Relaxed point defects in SrYCuTe3 (Pnma)

Each is one defect in a periodic cell, named by the atoms that it adds and removes. Nearby atoms may have rearranged, and its site needn't be the most stable one. Unless it was free, the lattice is the bulk crystal's, which may come from another functional.

Y in place of one Te atom (Cu12Sr12Te35Y13, charge -3), relaxed in r2SCAN+rVV10:
72
Lattice="11.3403 0 0 0 12.9679 0 0 0 14.4114" pbc="T T T"
Sr 8.77 1.085 0.15
Sr 8.73 5.401 0.124
Sr 8.732 9.73 0.126
Te 6.608 7.57 1.531
Te 6.569 3.165 1.571
Te 10.73 3.25 1.65
Te 10.777 7.564 1.618
Te 10.739 11.879 1.644
Te 6.596 11.965 1.58
Y 4.179 1.062 1.74
Te 3.046 5.368 2.399
Te 3.052 9.78 2.399
Cu 8.627 7.564 3.187
Y 0.919 1.075 3.325
Cu 8.554 3.186 3.271
Cu 8.583 11.933 3.273
Y 0.296 5.394 3.647
Y 5.87 5.374 3.572
Y 0.299 9.732 3.641
Y 5.862 9.754 3.576
Cu 2.906 7.574 3.87
Y 6.12 1.091 3.989
Cu 3.399 2.368 4.099
Cu 3.4 12.746 4.1
Te 8.729 5.405 4.713
Te 8.732 9.725 4.712
Te 9.073 1.077 4.756
Te 5.048 7.566 5.55
Te 1.166 3.21 5.555
Te 1.168 11.909 5.563
Te 0.97 7.563 5.667
Te 5.234 3.367 5.791
Te 5.24 11.765 5.793
Sr 3.155 1.077 7.13
Sr 8.225 3.208 7.233
Sr 3.063 5.402 7.151
Sr 8.113 7.568 7.224
Sr 3.069 9.726 7.158
Sr 8.229 11.918 7.231
Te 10.309 1.079 8.731
Te 10.267 5.404 8.672
Te 10.269 9.727 8.681
Te 6.185 1.075 8.924
Te 6.183 5.41 8.894
Te 6.184 9.719 8.904
Te 2.549 3.224 9.685
Te 2.547 7.56 9.672
Te 2.549 11.9 9.695
Cu 8.326 5.402 10.446
Cu 8.336 1.079 10.457
Cu 8.328 9.72 10.454
Y 10.995 3.265 10.719
Y 10.972 7.56 10.676
Y 10.993 11.863 10.726
Y 5.356 3.247 10.897
Y 5.345 7.558 10.9
Y 5.351 11.866 10.913
Cu 2.636 5.394 11.214
Cu 2.638 9.724 11.212
Cu 2.572 1.083 11.256
Te 8.219 3.244 12.003
Te 8.215 7.561 11.995
Te 8.217 11.886 12.011
Te 0.381 1.083 12.715
Te 0.432 5.468 12.719
Te 0.43 9.65 12.718
Te 4.612 5.385 12.92
Te 4.608 9.731 12.925
Te 4.545 1.092 12.967
Sr 2.238 3.311 14.233
Sr 2.227 11.813 14.216
Sr 2.543 7.559 14.4

Y in place of one Te atom (Cu12Sr12Te35Y13, charge +2, atomic moments summing to 0.6 μB), loosely relaxed in r2SCAN+rVV10:
72
Lattice="11.3403 0 0 0 12.9679 0 0 0 14.4114" pbc="T T T"
Sr 8.75 1.084 0.024
Sr 2.546 3.243 0.028
Sr 2.547 11.889 0.031
Sr 2.596 7.567 0.083
Te 6.61 7.569 1.425
Te 6.651 3.242 1.518
Te 6.655 11.896 1.518
Te 10.735 7.569 1.634
Te 10.753 3.263 1.669
Te 10.754 11.872 1.668
Te 3.05 1.082 2.544
Te 2.982 5.367 2.572
Te 2.984 9.763 2.573
Cu 8.587 7.566 3.171
Cu 8.63 3.234 3.258
Cu 8.633 11.898 3.259
Y 5.964 1.085 3.528
Y 5.915 5.461 3.473
Y 5.919 9.679 3.475
Y 0.205 1.084 3.617
Y 0.154 5.452 3.683
Y 0.156 9.686 3.684
Cu 2.968 3.186 4.108
Cu 2.914 7.564 4.079
Cu 2.968 11.943 4.105
Te 8.665 5.431 4.772
Te 8.669 9.7 4.773
Te 8.741 1.081 4.866
Te 5.193 3.331 5.517
Te 5.192 11.808 5.518
Te 5.12 7.57 5.555
Te 0.894 7.569 5.74
Te 0.916 3.208 5.765
Te 0.92 11.933 5.768
Sr 3.681 1.086 7.123
Sr 3.1 5.439 7.134
Sr 3.1 9.702 7.132
Sr 8.117 3.305 7.305
Sr 8.21 7.563 7.336
Sr 8.113 11.821 7.308
Y 0.222 1.089 7.967
Te 10.36 5.316 8.743
Te 10.354 9.809 8.747
Te 6.393 1.08 8.941
Te 6.131 5.41 8.878
Te 6.127 9.717 8.878
Te 2.466 3.124 9.558
Te 2.464 12.012 9.556
Te 2.566 7.569 9.658
Cu 9.214 1.079 9.866
Cu 8.345 5.383 10.403
Cu 8.338 9.756 10.405
Y 11.044 7.563 10.727
Y 5.335 3.227 10.875
Y 11.06 3.286 10.936
Y 5.341 7.564 10.901
Y 11.055 11.844 10.934
Y 5.329 11.9 10.873
Cu 2.599 5.352 11.175
Cu 2.602 9.79 11.173
Cu 2.634 1.084 11.252
Te 8.237 3.16 11.846
Te 8.234 11.976 11.847
Te 8.243 7.568 11.907
Te 0.543 5.453 12.823
Te 0.542 9.677 12.82
Te 0.545 1.079 12.873
Te 4.644 1.08 12.909
Te 4.611 5.365 12.875
Te 4.611 9.762 12.875
Sr 8.736 5.377 14.361
Sr 8.737 9.758 14.36

Y in place of one Te atom (Cu12Sr12Te35Y13, charge +4, atomic moments summing to 0.4 μB), loosely relaxed in r2SCAN+rVV10:
72
Lattice="11.3403 0 0 0 12.9679 0 0 0 14.4114" pbc="T T T"
Sr 8.753 5.444 0.023
Sr 8.759 9.686 0.031
Y 4.574 1.112 1.429
Te 6.605 7.567 1.523
Te 10.816 3.227 1.617
Te 10.781 7.56 1.629
Te 10.806 11.896 1.624
Te 6.696 3.116 1.769
Te 6.663 12.029 1.762
Te 3.073 5.348 2.341
Te 3.061 9.751 2.343
Cu 8.625 7.559 3.183
Cu 8.86 3.137 3.329
Cu 8.833 11.985 3.321
Y 0.492 1.077 3.524
Y 5.874 5.489 3.612
Y 5.863 9.647 3.606
Y 0.259 5.417 3.654
Y 0.25 9.699 3.658
Cu 2.967 7.559 3.94
Y 6.45 1.079 4.184
Cu 3.03 3.597 4.151
Cu 3.029 11.504 4.155
Te 8.711 5.375 4.724
Te 8.701 9.752 4.717
Te 9.153 1.076 4.945
Te 1.023 3.211 5.637
Te 5.083 3.258 5.646
Te 5.022 7.568 5.618
Te 1.019 11.91 5.635
Te 5.079 11.868 5.647
Te 0.977 7.556 5.657
Sr 8.219 7.564 7.2
Sr 3.033 1.078 7.269
Sr 2.992 5.423 7.278
Sr 2.982 9.705 7.281
Sr 8.187 3.283 7.367
Sr 8.189 11.841 7.364
Te 10.335 5.388 8.638
Te 10.342 9.739 8.631
Te 10.323 1.079 8.71
Te 6.153 5.446 8.831
Te 6.151 9.683 8.829
Te 6.144 1.08 8.905
Te 2.569 7.563 9.747
Te 2.573 3.251 9.755
Te 2.571 11.879 9.756
Cu 8.327 9.732 10.344
Cu 8.324 1.078 10.421
Cu 8.325 5.397 10.358
Y 10.977 7.566 10.615
Y 10.985 3.26 10.685
Y 10.984 11.864 10.687
Y 5.405 3.344 10.835
Y 5.403 11.781 10.835
Y 5.36 7.563 10.92
Cu 2.531 1.081 11.201
Cu 2.664 5.419 11.29
Cu 2.665 9.708 11.289
Te 8.235 7.569 11.905
Te 8.216 3.256 11.962
Te 8.216 11.866 11.961
Te 0.407 1.079 12.721
Te 0.379 5.483 12.686
Te 0.383 9.649 12.689
Te 4.547 1.083 12.951
Te 4.682 5.384 12.954
Te 4.68 9.742 12.954
Sr 2.228 3.412 14.063
Sr 2.24 11.717 14.08
Sr 2.477 7.561 14.26
Sr 8.839 1.077 14.405

Y in place of one Te atom (Cu12Sr12Te35Y13, charge -2, atomic moments summing to 0.9 μB), loosely relaxed in r2SCAN+rVV10:
72
Lattice="11.3403 0 0 0 12.9679 0 0 0 14.4114" pbc="T T T"
Sr 2.551 7.563 0.007
Sr 8.749 1.079 0.132
Sr 8.726 5.406 0.098
Sr 8.728 9.719 0.1
Te 6.61 7.562 1.523
Te 6.6 3.182 1.591
Te 10.746 3.242 1.622
Te 10.774 7.556 1.616
Te 6.606 11.945 1.606
Te 10.746 11.874 1.63
Y 4.254 1.085 1.72
Te 3.063 5.313 2.405
Te 3.057 9.813 2.408
Cu 8.627 7.567 3.191
Cu 8.612 3.19 3.267
Cu 8.619 11.949 3.276
Y 0.752 1.071 3.424
Y 0.295 5.386 3.639
Y 5.885 5.398 3.578
Y 0.288 9.717 3.636
Y 5.878 9.714 3.573
Cu 2.927 7.566 3.85
Y 6.196 1.089 4.028
Cu 3.326 2.306 4.159
Cu 3.323 12.809 4.153
Te 8.731 5.404 4.719
Te 8.73 9.733 4.717
Te 9.111 1.09 4.782
Te 1.144 3.218 5.584
Te 0.982 7.554 5.649
Te 5.043 7.56 5.557
Te 1.142 11.889 5.578
Te 5.195 11.775 5.742
Te 5.192 3.354 5.754
Sr 3.118 1.073 7.179
Sr 3.045 5.403 7.169
Sr 8.127 7.568 7.232
Sr 3.048 9.719 7.167
Sr 8.222 11.915 7.249
Sr 8.219 3.217 7.257
Te 10.317 1.078 8.736
Te 10.285 5.406 8.665
Te 10.287 9.738 8.664
Te 6.178 1.076 8.92
Te 6.171 5.41 8.887
Te 6.174 9.728 8.883
Te 2.552 3.229 9.701
Te 2.556 7.563 9.674
Te 2.553 11.891 9.707
Cu 8.327 5.401 10.419
Cu 8.329 9.725 10.417
Cu 8.335 1.076 10.451
Y 10.993 3.27 10.715
Y 10.984 7.57 10.658
Y 10.996 11.858 10.725
Y 5.361 3.255 10.892
Y 5.35 7.569 10.897
Y 5.357 11.861 10.905
Cu 2.638 5.403 11.22
Cu 2.639 9.719 11.224
Cu 2.574 1.081 11.258
Te 8.218 3.248 11.994
Te 8.225 7.563 11.964
Te 8.217 11.879 11.998
Te 0.384 1.085 12.719
Te 0.431 5.487 12.713
Te 0.431 9.643 12.72
Te 4.624 5.392 12.918
Te 4.62 9.732 12.927
Te 4.556 1.085 12.964
Sr 2.243 3.341 14.167
Sr 2.238 11.8 14.18

Y in place of one Cu atom (Cu11Sr12Te36Y13, charge +2), loosely relaxed in r2SCAN+rVV10:
72
Lattice="11.3403 0 0 0 12.9679 0 0 0 14.4114" pbc="T T T"
Sr 2.593 7.565 0.008
Sr 8.707 1.08 0.132
Sr 2.609 3.288 0.089
Sr 8.738 5.426 0.083
Sr 8.738 9.7 0.081
Sr 2.607 11.842 0.088
Te 6.582 3.246 1.497
Te 6.6 7.564 1.505
Te 6.583 11.883 1.495
Te 10.766 3.237 1.615
Te 10.766 7.565 1.628
Te 10.766 11.89 1.614
Te 3.011 1.081 2.511
Te 3.01 5.419 2.53
Te 3.008 9.709 2.53
Cu 8.606 3.233 3.163
Cu 8.613 7.563 3.185
Cu 8.605 11.893 3.162
Y 5.894 1.08 3.528
Y 5.902 5.4 3.516
Y 5.901 9.729 3.515
Y 0.192 1.081 3.663
Y 0.187 5.398 3.655
Y 0.186 9.732 3.657
Cu 2.927 3.245 4.06
Cu 2.918 7.565 4.081
Cu 2.928 11.885 4.058
Te 8.677 1.079 4.729
Te 8.677 5.38 4.72
Te 8.674 9.747 4.721
Te 5.146 7.567 5.547
Te 5.121 3.245 5.572
Te 5.12 11.883 5.573
Te 0.892 3.243 5.708
Te 0.86 7.564 5.696
Te 0.893 11.886 5.705
Sr 3.073 1.081 6.972
Sr 3.071 5.471 6.963
Sr 3.072 9.661 6.961
Sr 8.263 3.228 7.245
Sr 8.291 7.562 7.181
Sr 8.262 11.896 7.246
Te 10.388 5.438 8.701
Te 10.389 9.689 8.699
Te 10.433 1.082 8.788
Te 6.269 5.439 8.819
Te 6.269 9.688 8.82
Te 6.178 1.079 8.921
Te 2.675 3.507 9.535
Te 2.664 11.617 9.533
Te 2.675 7.565 9.647
Cu 8.375 1.079 10.407
Cu 8.386 5.38 10.395
Cu 8.389 9.748 10.394
Y 11.033 3.378 10.716
Y 11.031 11.749 10.713
Y 11.162 7.564 10.766
Y 5.595 3.392 10.87
Y 5.46 7.563 10.903
Y 5.592 11.733 10.868
Y 2.718 1.076 10.98
Cu 2.734 5.531 11.312
Cu 2.736 9.594 11.314
Te 8.346 7.564 11.944
Te 8.349 3.24 11.995
Te 8.349 11.888 11.993
Te 0.487 1.081 12.809
Te 0.583 5.403 12.81
Te 0.581 9.727 12.81
Te 4.824 1.079 12.935
Te 4.751 5.41 12.944
Te 4.752 9.716 12.943

Cu in place of one Sr atom (Cu13Sr11Te36Y12, charge -1), relaxed in r2SCAN+rVV10:
72
Lattice="11.3403 0 0 0 12.9679 0 0 0 14.4114" pbc="T T T"
Sr 8.707 1.081 0.037
Sr 8.736 5.391 0.041
Sr 8.735 9.736 0.042
Te 6.556 3.254 1.484
Te 6.59 7.565 1.505
Te 6.557 11.875 1.481
Te 10.729 7.563 1.643
Te 10.686 3.225 1.669
Te 10.686 11.904 1.669
Te 2.86 1.082 2.444
Te 2.969 5.389 2.473
Te 2.969 9.741 2.474
Cu 8.533 3.242 3.205
Cu 8.583 7.564 3.203
Cu 8.532 11.885 3.204
Y 5.717 1.081 3.421
Y 5.847 5.41 3.539
Y 5.847 9.72 3.538
Y 0.168 5.387 3.7
Y 0.17 9.746 3.7
Y 0.12 1.083 3.773
Cu 2.846 3.21 4.031
Cu 2.893 7.565 4.008
Cu 2.849 11.921 4.029
Te 8.492 1.08 4.786
Te 8.628 5.404 4.761
Te 8.627 9.724 4.758
Te 5.005 3.252 5.538
Te 5.008 11.877 5.537
Te 5.03 7.565 5.579
Te 0.862 3.245 5.712
Te 0.905 7.565 5.706
Te 0.865 11.888 5.712
Cu 6.117 1.081 6.347
Sr 2.987 5.329 7.189
Sr 2.989 9.806 7.191
Sr 8.402 3.269 7.331
Sr 8.274 7.564 7.267
Sr 8.402 11.857 7.327
Te 10.498 1.079 8.721
Te 10.443 5.435 8.748
Te 10.445 9.696 8.748
Te 6.255 5.397 8.825
Te 6.254 9.732 8.825
Te 6.28 1.081 8.887
Te 2.676 3.183 9.667
Te 2.662 7.566 9.697
Te 2.675 11.948 9.667
Cu 8.473 1.079 10.324
Cu 8.403 5.407 10.394
Cu 8.405 9.723 10.392
Y 11.184 3.236 10.755
Y 11.149 7.565 10.791
Y 11.184 11.892 10.756
Y 5.424 3.273 10.877
Y 5.456 7.564 10.865
Y 5.424 11.855 10.877
Cu 2.719 5.311 11.21
Cu 2.717 9.823 11.213
Cu 2.719 1.082 11.28
Te 8.335 3.232 11.918
Te 8.325 7.567 11.948
Te 8.334 11.897 11.92
Te 0.562 1.082 12.824
Te 0.575 5.402 12.817
Te 0.574 9.729 12.817
Te 4.768 1.08 12.904
Te 4.735 5.419 12.906
Te 4.736 9.71 12.906
Sr 2.605 3.244 14.35
Sr 2.59 7.567 14.389
Sr 2.603 11.888 14.35

Cu in place of one Y atom (Cu13Sr12Te36Y11, charge -2), relaxed in r2SCAN+rVV10:
72
Lattice="11.3403 0 0 0 12.9679 0 0 0 14.4114" pbc="T T T"
Sr 8.798 5.384 0.089
Sr 8.796 9.74 0.095
Sr 8.836 1.076 0.185
Te 6.595 3.257 1.49
Te 6.592 7.564 1.491
Te 6.596 11.867 1.491
Te 10.772 3.252 1.623
Te 10.788 7.562 1.643
Te 10.772 11.868 1.627
Te 3.105 1.082 2.387
Te 3.021 5.397 2.468
Te 3.02 9.725 2.469
Cu 8.616 3.25 3.161
Cu 8.603 7.56 3.153
Cu 8.617 11.872 3.163
Y 5.893 5.388 3.523
Y 5.892 9.739 3.524
Y 5.979 1.079 3.556
Y 0.201 5.311 3.636
Y 0.201 9.809 3.637
Cu 2.922 3.23 4.014
Cu 2.922 7.561 4.009
Cu 2.918 11.887 4.016
Cu 1.524 1.076 4.386
Te 8.79 1.078 4.658
Te 8.675 5.421 4.725
Te 8.674 9.7 4.723
Te 5.09 3.247 5.572
Te 5.085 7.564 5.565
Te 5.085 11.88 5.573
Te 0.9 3.218 5.713
Te 0.899 7.558 5.656
Te 0.897 11.908 5.714
Sr 8.251 3.191 7.135
Sr 3.022 5.385 7.087
Sr 3.014 9.739 7.092
Sr 8.25 11.931 7.134
Sr 3.066 1.081 7.167
Sr 8.217 7.561 7.248
Te 10.37 1.08 8.706
Te 10.354 5.391 8.693
Te 10.364 9.734 8.693
Te 6.227 1.078 8.844
Te 6.222 5.386 8.837
Te 6.224 9.736 8.839
Te 2.626 7.562 9.629
Te 2.622 3.25 9.665
Te 2.621 11.877 9.666
Cu 8.38 1.077 10.399
Cu 8.367 5.39 10.401
Cu 8.374 9.736 10.399
Y 11.072 3.24 10.723
Y 11.082 7.561 10.702
Y 11.073 11.886 10.724
Y 5.417 3.233 10.88
Y 5.417 7.561 10.861
Y 5.419 11.89 10.882
Cu 2.687 1.079 11.209
Cu 2.695 5.417 11.204
Cu 2.698 9.705 11.205
Te 8.291 7.564 11.949
Te 8.288 3.229 11.965
Te 8.29 11.894 11.967
Te 0.525 1.081 12.743
Te 0.537 5.418 12.736
Te 0.537 9.706 12.733
Te 4.672 1.078 12.897
Te 4.68 5.402 12.892
Te 4.684 9.718 12.892
Sr 2.476 3.239 14.402
Sr 2.538 7.563 14.367
Sr 2.477 11.887 14.401

Cu in place of one Y atom (Cu13Sr12Te36Y11, charge -1, atomic moments summing to 0.7 μB), relaxed in r2SCAN+rVV10:
72
Lattice="11.3403 0 0 0 12.9679 0 0 0 14.4114" pbc="T T T"
Sr 8.781 5.387 0.069
Sr 8.789 9.742 0.076
Sr 8.828 1.076 0.162
Te 6.581 3.25 1.494
Te 6.593 7.562 1.494
Te 6.604 11.872 1.5
Te 10.758 3.258 1.626
Te 10.783 7.566 1.633
Te 10.78 11.879 1.627
Te 3.092 1.068 2.405
Te 3.003 5.389 2.473
Te 3.017 9.729 2.47
Cu 8.609 3.25 3.153
Cu 8.609 7.562 3.152
Cu 8.635 11.884 3.161
Y 5.885 5.395 3.523
Y 5.892 9.732 3.526
Y 5.988 1.074 3.568
Y 0.179 5.337 3.626
Y 0.192 9.797 3.631
Cu 2.902 3.215 4.001
Cu 2.917 7.558 4.008
Cu 2.921 11.884 4.024
Cu 1.505 1.078 4.393
Te 8.811 1.09 4.652
Te 8.665 5.421 4.722
Te 8.677 9.709 4.72
Te 5.072 3.244 5.565
Te 5.077 7.565 5.565
Te 5.09 11.881 5.575
Te 0.896 3.207 5.7
Te 0.9 7.552 5.659
Te 0.892 11.911 5.705
Sr 3.036 5.387 7.115
Sr 3.024 9.737 7.113
Sr 3.077 1.073 7.196
Sr 8.241 3.2 7.165
Sr 8.257 11.926 7.158
Sr 8.218 7.565 7.263
Te 10.38 1.081 8.7
Te 10.364 5.393 8.69
Te 10.376 9.733 8.689
Te 6.227 1.078 8.842
Te 6.219 5.387 8.837
Te 6.224 9.737 8.838
Te 2.626 7.562 9.639
Te 2.619 3.248 9.673
Te 2.624 11.873 9.676
Cu 8.385 1.08 10.391
Cu 8.371 5.388 10.396
Cu 8.379 9.738 10.392
Y 11.074 3.241 10.725
Y 11.085 7.559 10.703
Y 11.078 11.883 10.725
Y 5.418 3.235 10.884
Y 5.42 7.562 10.863
Y 5.422 11.888 10.883
Cu 2.691 1.079 11.215
Cu 2.695 5.417 11.21
Cu 2.701 9.704 11.212
Te 8.294 7.565 11.937
Te 8.29 3.229 11.958
Te 8.295 11.897 11.955
Te 0.524 1.08 12.748
Te 0.534 5.416 12.743
Te 0.535 9.7 12.735
Te 4.678 1.077 12.905
Te 4.686 5.405 12.897
Te 4.693 9.716 12.896
Sr 2.547 7.563 14.347
Sr 2.478 3.241 14.373
Sr 2.486 11.876 14.36

Y in place of one Sr atom (Cu24Sr23Te72Y25, charge +1), relaxed in r2SCAN+rVV10:
144
Lattice="-11.3403 -12.9679 0 11.3403 -12.9679 0 -11.3403 0 14.4114" pbc="T T T"
Sr -2.616 -20.534 0.052
Sr -2.589 -16.216 0.057
Sr -2.602 -11.888 0.051
Sr 8.726 -11.888 0.053
Sr -2.591 -7.561 0.056
Sr -2.619 -3.244 0.052
Te -4.752 -18.357 1.525
Te -4.751 -14.053 1.516
Te 6.595 -14.053 1.515
Te -4.751 -9.719 1.517
Te 6.596 -9.721 1.517
Te -4.754 -5.418 1.525
Te -0.573 -22.687 1.641
Te -0.582 -14.055 1.636
Te -0.583 -9.721 1.638
Te -0.573 -1.088 1.638
Te -0.573 -18.396 1.654
Te -0.573 -5.382 1.653
Te -8.334 -11.889 2.439
Te -8.338 -16.186 2.493
Te 3.005 -16.223 2.481
Te 3.005 -11.886 2.483
Te -8.338 -7.591 2.495
Te 3.003 -7.554 2.482
Cu -2.728 -22.698 3.188
Cu -2.736 -18.375 3.195
Cu -2.735 -14.05 3.187
Cu -2.737 -9.726 3.188
Cu -2.736 -5.403 3.194
Cu -2.727 -1.078 3.186
Y -5.464 -20.533 3.547
Y -5.459 -11.888 3.516
Y 5.879 -11.887 3.545
Y -5.463 -3.242 3.547
Y -5.473 -16.207 3.554
Y -11.138 -11.889 3.646
Y -5.474 -7.569 3.555
Y 0.214 -20.552 3.703
Y -11.126 -16.192 3.699
Y 0.204 -16.215 3.679
Y 0.203 -11.889 3.678
Y 0.203 -7.562 3.68
Cu -8.408 -18.359 4.038
Cu 2.934 -18.385 4.037
Cu 2.933 -14.054 4.03
Cu -8.392 -14.015 4.022
Cu -8.392 -9.766 4.023
Cu 2.932 -9.72 4.032
Te -2.657 -20.543 4.75
Te -2.678 -16.208 4.747
Te -13.997 -11.888 4.745
Te -2.676 -11.888 4.739
Te -2.678 -7.57 4.747
Te -2.655 -3.235 4.748
Te -6.252 -22.692 5.581
Te -6.251 -18.364 5.585
Te -6.298 -13.969 5.641
Te 5.089 -14.05 5.579
Te -6.301 -9.804 5.643
Te -6.249 -5.409 5.584
Te -10.422 -18.36 5.71
Te 0.921 -18.383 5.71
Te 0.919 -14.053 5.703
Te 0.918 -9.725 5.705
Te -10.336 -13.951 5.765
Te -10.334 -9.829 5.765
Y -8.223 -11.887 7.058
Sr -8.281 -20.537 7.159
Sr -8.271 -16.224 7.173
Sr 3.061 -11.887 7.163
Sr -8.271 -7.548 7.175
Sr -8.278 -3.236 7.158
Sr -3.1 -22.698 7.271
Sr -3.074 -18.376 7.267
Sr -14.441 -14.048 7.271
Sr -3.053 -14.046 7.27
Sr -3.054 -9.73 7.271
Sr -3.073 -5.402 7.267
Te -12.275 -16.204 8.709
Te -0.932 -16.215 8.716
Te -12.301 -11.888 8.711
Te -0.947 -11.887 8.724
Te -12.276 -7.571 8.71
Te -0.933 -7.559 8.718
Te -5.106 -20.532 8.841
Te -5.101 -16.206 8.828
Te -16.455 -11.887 8.849
Te -5.157 -11.889 8.783
Te -5.102 -7.569 8.83
Te -5.105 -3.244 8.842
Te -8.681 -13.939 9.559
Te -8.683 -9.834 9.56
Te -8.689 -22.688 9.687
Te -8.69 -18.37 9.668
Te 2.654 -14.053 9.686
Te -8.689 -5.401 9.67
Cu -14.286 -16.21 10.387
Cu -2.949 -16.213 10.386
Cu -14.299 -11.889 10.398
Cu -2.98 -11.888 10.366
Cu -14.288 -7.564 10.387
Cu -2.951 -7.561 10.388
Y -11.562 -18.365 10.741
Y -0.216 -14.055 10.747
Y -11.563 -14.038 10.729
Y -11.565 -9.737 10.73
Y -0.218 -9.72 10.747
Y -11.563 -5.41 10.741
Y -5.888 -22.689 10.885
Y -5.887 -18.368 10.87
Y -17.226 -14.051 10.885
Y -5.893 -14.042 10.86
Y -5.895 -9.733 10.859
Y -5.886 -5.405 10.87
Cu -8.621 -16.15 11.146
Cu -8.624 -7.621 11.147
Cu -8.622 -24.854 11.238
Cu -8.626 -20.523 11.241
Cu -8.61 -11.886 11.244
Cu -8.625 -3.247 11.241
Te -14.358 -18.369 11.947
Te -3.019 -18.371 11.946
Te -14.352 -14.053 11.95
Te -3.027 -14.044 11.929
Te -14.355 -9.722 11.949
Te -3.031 -9.732 11.93
Te -10.74 -16.19 12.75
Te -10.784 -24.854 12.783
Te -10.785 -20.526 12.786
Te -10.76 -11.887 12.773
Te -10.745 -7.584 12.752
Te -10.784 -3.249 12.787
Te -6.607 -20.521 12.908
Te -17.945 -16.221 12.907
Te -6.639 -16.19 12.868
Te -17.942 -11.886 12.906
Te -6.603 -11.888 12.9
Te -6.641 -7.584 12.867
Sr -8.747 -22.69 14.336
Sr -20.087 -14.05 14.335
Sr -8.751 -18.374 14.368
Sr -8.745 -14.042 14.379
Sr -8.746 -9.73 14.378
Sr -8.75 -5.399 14.365

One Cu vacancy (Cu23Sr24Te72Y24, charge -1), relaxed in r2SCAN+rVV10:
143
Lattice="-11.3403 -12.9679 0 11.3403 -12.9679 0 -11.3403 0 14.4114" pbc="T T T"
Sr -2.609 -20.535 0.044
Sr -2.605 -16.208 0.043
Sr -2.549 -11.889 0.007
Sr 8.655 -11.889 0.01
Sr -2.606 -7.569 0.043
Sr -2.61 -3.242 0.045
Te -4.745 -18.369 1.508
Te 6.599 -14.061 1.523
Te -4.741 -14.046 1.506
Te -4.739 -9.728 1.51
Te 6.599 -9.716 1.521
Te -4.747 -5.406 1.51
Te -0.59 -22.701 1.617
Te -0.583 -18.373 1.626
Te -0.58 -14.058 1.636
Te -0.582 -9.717 1.636
Te -0.585 -5.403 1.627
Te -0.59 -1.075 1.616
Te 3.007 -16.188 2.445
Te 3.003 -7.583 2.447
Te -8.336 -16.218 2.464
Te -8.336 -11.886 2.462
Te 3.003 -11.887 2.453
Te -8.337 -7.559 2.463
Cu -2.729 -22.689 3.187
Cu -2.734 -18.372 3.181
Cu -2.731 -14.051 3.183
Cu -2.73 -9.725 3.185
Cu -2.735 -5.409 3.183
Cu -2.728 -1.088 3.187
Y -5.472 -20.528 3.536
Y -5.463 -16.206 3.539
Y -5.465 -11.889 3.539
Y 5.871 -11.888 3.53
Y -5.466 -7.57 3.541
Y -5.469 -3.248 3.539
Y 0.201 -20.539 3.666
Y -11.138 -16.205 3.664
Y 0.212 -16.211 3.663
Y -11.139 -11.887 3.663
Y 0.207 -11.888 3.658
Y 0.21 -7.564 3.665
Cu -8.401 -18.391 4.01
Cu 2.941 -18.35 4.006
Cu -8.405 -14.051 4.017
Cu 2.939 -14.04 4.018
Cu -8.406 -9.723 4.018
Cu 2.94 -9.731 4.016
Te -2.669 -20.528 4.742
Te -2.663 -16.213 4.741
Te -14.012 -11.887 4.737
Te -2.664 -11.888 4.74
Te -2.666 -7.566 4.743
Te -2.665 -3.25 4.743
Te -6.247 -22.695 5.571
Te -6.251 -18.37 5.574
Te -6.26 -14.048 5.58
Te 5.093 -14.048 5.573
Te -6.261 -9.73 5.579
Te -6.253 -5.404 5.574
Te -10.412 -18.372 5.687
Te 0.931 -18.371 5.685
Te -10.415 -14.047 5.69
Te 0.926 -14.048 5.691
Te -10.415 -9.73 5.693
Te 0.928 -9.73 5.69
Sr -8.276 -20.536 7.148
Sr 3.066 -11.887 7.148
Sr -8.276 -3.238 7.149
Sr -8.287 -16.208 7.191
Sr -8.289 -11.887 7.224
Sr -8.286 -7.566 7.192
Sr -3.057 -22.694 7.265
Sr -3.069 -18.371 7.269
Sr -14.399 -14.051 7.265
Sr -3.076 -14.051 7.268
Sr -3.077 -9.727 7.269
Sr -3.068 -5.408 7.27
Te -12.268 -16.214 8.711
Te -0.915 -16.207 8.707
Te -12.267 -11.888 8.708
Te -0.921 -11.887 8.713
Te -12.267 -7.561 8.711
Te -0.912 -7.571 8.706
Te -5.102 -20.538 8.825
Te -5.087 -16.211 8.838
Te -16.439 -11.888 8.828
Te -5.09 -11.889 8.84
Te -5.09 -7.567 8.838
Te -5.103 -3.241 8.825
Te -8.675 -22.702 9.672
Te -8.675 -18.402 9.676
Te -8.67 -14.082 9.674
Te 2.665 -14.042 9.672
Te -8.669 -9.69 9.674
Te -8.675 -5.373 9.675
Cu -14.283 -16.218 10.375
Cu -2.929 -16.219 10.377
Cu -14.281 -11.889 10.38
Cu -2.934 -11.889 10.389
Cu -14.282 -7.557 10.374
Cu -2.928 -7.557 10.374
Y -11.545 -18.37 10.733
Y -0.208 -14.05 10.742
Y -11.515 -14.034 10.741
Y -11.513 -9.742 10.74
Y -0.207 -9.726 10.743
Y -11.545 -5.407 10.734
Y -5.871 -22.694 10.871
Y -5.876 -18.368 10.865
Y -17.212 -14.051 10.87
Y -5.905 -14.028 10.886
Y -5.905 -9.748 10.887
Y -5.876 -5.409 10.866
Cu -8.611 -24.856 11.233
Cu -8.605 -20.546 11.232
Cu -8.609 -16.22 11.215
Cu -8.611 -7.549 11.219
Cu -8.61 -3.229 11.231
Te -14.345 -18.371 11.937
Te -3.005 -18.37 11.938
Te -14.347 -14.06 11.921
Te -3.003 -14.063 11.928
Te -14.345 -9.716 11.92
Te -3.003 -9.713 11.926
Te -10.765 -24.855 12.784
Te -10.761 -20.533 12.779
Te -10.769 -16.22 12.777
Te -10.833 -11.888 12.787
Te -10.768 -7.558 12.776
Te -10.763 -3.242 12.781
Te -6.589 -20.535 12.899
Te -17.934 -16.21 12.896
Te -6.593 -16.221 12.896
Te -17.933 -11.889 12.898
Te -6.52 -11.889 12.919
Te -6.591 -7.555 12.897
Sr -8.735 -18.362 14.349
Sr -8.733 -14.006 14.272
Sr -8.732 -9.768 14.273
Sr -8.737 -5.413 14.348
Sr -8.733 -22.691 14.352
Sr -20.074 -14.051 14.354
